Relaxed structures: Co(0001) on La-ended La2SiO5(010) (X1 oxyorthosilicate structure)

The metal film is strained to fit the substrate, and the learned potential PET-MAD placed it. DFT then relaxed the substrate's upper half and the film's two nearest planes, with the rest of the film rigid.

The substrate's slab alone (16 La, 40 O and 8 Si atoms), relaxed in r2SCAN+rVV10:
64
Lattice="7.0313 0 0 2.9526 8.806 0 0 0 33.4348" pbc="T T F"
O 2.617 0.568 5.5
O 3.69 7.233 5.8
O 7.977 7.459 6.141
Si 4.414 8.622 6.276
O 2.102 5.086 6.354
La 6.723 4.484 6.644
Si 2.289 6.706 6.583
O 7.289 0.803 6.786
La 4.588 0.858 6.802
O 4.977 3.192 6.811
O 5.32 8.224 7.728
O 2.571 6.842 8.183
La 3.194 4.381 8.369
O 5.388 5.584 8.367
O 7.787 3.578 8.479
O 3.207 1.915 8.947
Si 5.433 7.104 8.93
La 0.941 1.282 8.968
O 5.58 0.983 9.232
O 6.78 7.083 9.864
O 4.339 7.59 10.015
Si 4.402 1.766 10.079
O 4.752 3.325 10.448
La 6.888 4.609 10.467
O 2.148 5.282 10.501
La 9.002 7.651 10.564
O 0.614 0.857 11.379
O 4.041 0.889 11.376
La 5.482 7.832 12.122
O 8.11 3.354 12.267
La 3.38 4.519 12.341
O 5.646 5.406 12.32
Si 0.895 1.774 12.667
O 3.283 6.984 12.775
O 7.831 7.571 12.915
O 2.147 1.179 13.518
O 6.706 1.792 13.766
Si 9.061 7.005 13.836
O 4.338 3.321 14.171
La 4.503 0.957 14.342
La 6.569 4.299 14.269
O 1.845 5.434 14.259
O 5.835 7.912 15.052
O 9.223 7.978 15.122
La 0.997 0.975 15.729
O 5.125 5.47 15.907
O 7.824 3.319 16.047
La 3.049 4.144 16.075
Si 5.516 6.99 16.335
O 3.269 1.676 16.451
O 5.813 1.266 16.901
O 4.33 7.793 17.196
O 6.694 6.799 17.457
Si 4.403 1.666 17.665
O 2.128 5.362 17.801
La 8.902 7.662 17.831
O 4.443 3.22 18.178
La 6.877 4.27 18.257
O 4.141 0.523 18.777
La 5.297 7.689 19.445
O 5.493 5.557 19.736
O 3.088 7.181 19.732
O 1.265 3.601 19.755
La 3.172 4.736 19.772

The strained film alone (48 Co atoms), relaxed in r2SCAN+rVV10:
48
Lattice="7.0313 0 0 2.9526 8.806 0 0 0 33.4348" pbc="T T F"
Co 1.194 1.435 21.935
Co 3.538 1.435 21.935
Co 5.882 1.435 21.935
Co 2.518 3.637 21.935
Co 4.862 3.637 21.935
Co 7.206 3.637 21.935
Co 3.842 5.838 21.935
Co 6.186 5.838 21.935
Co 8.53 5.838 21.935
Co 2.823 8.04 21.935
Co 5.167 8.04 21.935
Co 7.51 8.04 21.935
Co 2.439 0.587 23.887
Co 4.783 0.587 23.887
Co 7.127 0.587 23.887
Co 1.42 2.789 23.887
Co 3.763 2.789 23.887
Co 6.107 2.789 23.887
Co 2.744 4.99 23.887
Co 5.088 4.99 23.887
Co 7.431 4.99 23.887
Co 4.068 7.191 23.887
Co 6.412 7.191 23.887
Co 8.755 7.191 23.887
Co 1.158 1.492 25.934
Co 3.502 1.492 25.934
Co 5.846 1.492 25.934
Co 2.483 3.693 25.934
Co 4.826 3.693 25.934
Co 7.17 3.693 25.934
Co 3.807 5.895 25.934
Co 6.15 5.895 25.934
Co 8.494 5.895 25.934
Co 2.787 8.096 25.934
Co 5.131 8.096 25.934
Co 7.474 8.096 25.934
Co 2.28 0.758 27.937
Co 4.623 0.758 27.937
Co 6.967 0.758 27.937
Co 1.26 2.96 27.937
Co 3.604 2.96 27.937
Co 5.947 2.96 27.937
Co 2.584 5.161 27.937
Co 4.928 5.161 27.937
Co 7.272 5.161 27.937
Co 3.908 7.362 27.937
Co 6.252 7.362 27.937
Co 8.596 7.362 27.937
